Relaxed point defects in TiSe4Li4 (Pnma)

Each is one defect in a periodic cell, named by the atoms that it adds and removes. Nearby atoms may have rearranged, and its site needn't be the most stable one. Unless it was free, the lattice is the bulk crystal's, which may come from another functional.

One Li vacancy (Li63Se64Ti16, charge -1), loosely relaxed in r2SCAN+rVV10:
143
Lattice="0 -8.3925 -12.8027 0 8.3925 -12.8027 14.5686 -8.3925 0" pbc="T T T"
Li 7.293 -4.202 -25.6
Ti 8.516 -6.295 -23.29
Li 14.56 -8.411 -22.355
Ti 6.046 -2.1 -21.481
Li 9.832 -4.122 -21.381
Se 8.513 -6.294 -20.908
Se 12.273 -8.478 -20.806
Se 4.991 -4.103 -20.753
Se 12.274 -4.111 -20.807
Se 1.027 -2.12 -20.843
Se 4.991 -0.096 -20.755
Se 8.323 -2.094 -20.723
Se 1.237 2.098 -20.652
Li 2.515 -4.166 -20.163
Li 2.511 -0.1 -20.185
Ti 13.299 -10.513 -20.103
Li 13.316 -6.294 -20.132
Li 7.283 -8.393 -19.19
Li 7.283 -4.196 -19.189
Ti 1.237 2.098 -18.27
Li 12.045 -8.343 -18.191
Li 12.046 -4.245 -18.191
Li 1.208 -2.123 -18.239
Se 13.293 -10.532 -17.715
Se 6.233 -6.295 -17.655
Se 9.571 -8.299 -17.615
Se 2.265 -4.3 -17.551
Se 9.572 -4.291 -17.615
Se 2.277 0.081 -17.557
Se 13.526 -6.294 -17.513
Se 6.057 -2.096 -17.478
Li 8.548 -10.509 -16.956
Li 4.717 -8.327 -17.006
Li 4.716 -4.263 -17.006
Li 8.548 -2.081 -16.956
Li 4.745 0.077 -17.007
Ti 8.513 -6.295 -16.896
Li 14.558 -12.59 -15.984
Li 14.556 -8.421 -15.988
Li 14.556 -4.168 -15.987
Ti 6.054 -2.093 -15.096
Li 6.059 2.098 -15.053
Li 9.846 -12.52 -15.008
Li 9.829 -8.465 -14.987
Li 6.027 -6.294 -15.044
Li 9.83 -4.124 -14.987
Li 9.845 -0.069 -15.007
Se 8.511 -6.294 -14.515
Se 8.535 2.099 -14.527
Se 12.273 -12.501 -14.369
Se 4.995 -8.495 -14.366
Se 12.283 -8.494 -14.397
Se 4.994 -4.094 -14.368
Se 12.283 -4.096 -14.396
Se 1.03 -2.096 -14.425
Se 5 -0.087 -14.372
Se 12.271 -0.09 -14.369
Se 4.999 4.283 -14.373
Se 1.029 6.292 -14.425
Se 8.33 -10.498 -14.335
Se 8.33 -2.092 -14.334
Se 1.248 2.098 -14.276
Se 1.277 -6.295 -14.222
Li 2.529 -8.481 -13.755
Li 2.529 -4.109 -13.756
Li 2.532 -0.074 -13.767
Li 2.532 4.271 -13.767
Li 13.349 -14.688 -13.735
Ti 13.322 -10.501 -13.657
Li 13.334 -6.295 -13.74
Ti 13.321 -2.089 -13.656
Li 7.28 -8.396 -12.794
Li 7.28 -4.193 -12.794
Li 7.293 0.005 -12.797
Ti 1.247 2.099 -11.888
Ti 1.252 -6.294 -11.844
Li 1.231 -2.077 -11.786
Li 1.23 6.274 -11.785
Li 12.048 -12.658 -11.75
Li 12.047 -8.314 -11.749
Li 12.049 -4.276 -11.747
Li 12.047 0.069 -11.749
Se 13.326 -10.486 -11.279
Se 6.232 -6.294 -11.256
Se 13.325 -2.102 -11.278
Se 6.241 2.099 -11.255
Se 9.569 -12.685 -11.209
Se 9.56 -8.298 -11.225
Se 9.562 -4.292 -11.225
Se 9.568 0.095 -11.21
Se 13.541 -14.687 -11.096
Se 6.047 -10.494 -11.063
Se 2.291 -8.311 -11.125
Se 13.543 -6.296 -11.138
Se 2.291 -4.277 -11.125
Se 6.047 -2.097 -11.063
Se 2.298 0.102 -11.141
Se 2.297 4.095 -11.14
Li 4.747 -8.322 -10.58
Li 4.746 -4.267 -10.58
Li 4.747 0.075 -10.581
Li 4.745 4.121 -10.58
Li 8.529 -10.49 -10.533
Ti 8.511 -6.294 -10.494
Li 8.529 -2.1 -10.533
Li 14.56 -12.57 -9.552
Li 0.001 0.175 -9.401
Li 0.002 4.021 -9.396
Ti 6.046 -2.096 -8.678
Li 9.852 -8.462 -8.586
Li 6.031 -6.294 -8.634
Li 9.853 -4.127 -8.586
Li 9.831 -0.075 -8.578
Li 6.031 2.098 -8.632
Se 8.513 -6.294 -8.113
Se 12.296 -8.476 -8.041
Se 4.99 -4.1 -7.952
Se 12.295 -4.113 -8.041
Se 1.027 -2.077 -8.041
Se 4.992 -0.093 -7.951
Se 8.323 -2.103 -7.921
Se 1.195 2.097 -7.843
Li 2.511 -4.096 -7.383
Li 2.516 -0.031 -7.36
Ti 13.301 -10.468 -7.299
Li 7.303 -8.385 -6.392
Li 7.303 -4.205 -6.392
Li 12.116 -8.164 -5.51
Li 12.118 -4.425 -5.51
Ti 1.171 2.097 -5.479
Li 1.207 -2.074 -5.437
Se 13.292 -10.448 -4.912
Se 6.266 -6.295 -4.856
Se 9.615 -8.289 -4.829
Se 2.277 -4.277 -4.754
Se 9.616 -4.301 -4.83
Se 6.057 -2.102 -4.675
Se 2.265 0.103 -4.748
Se 13.548 -6.295 -4.53
Li 4.744 -4.274 -4.204
Ti 8.552 -6.295 -4.106
Li 14.557 -8.392 -3.181
Ti 6.054 -2.103 -2.293
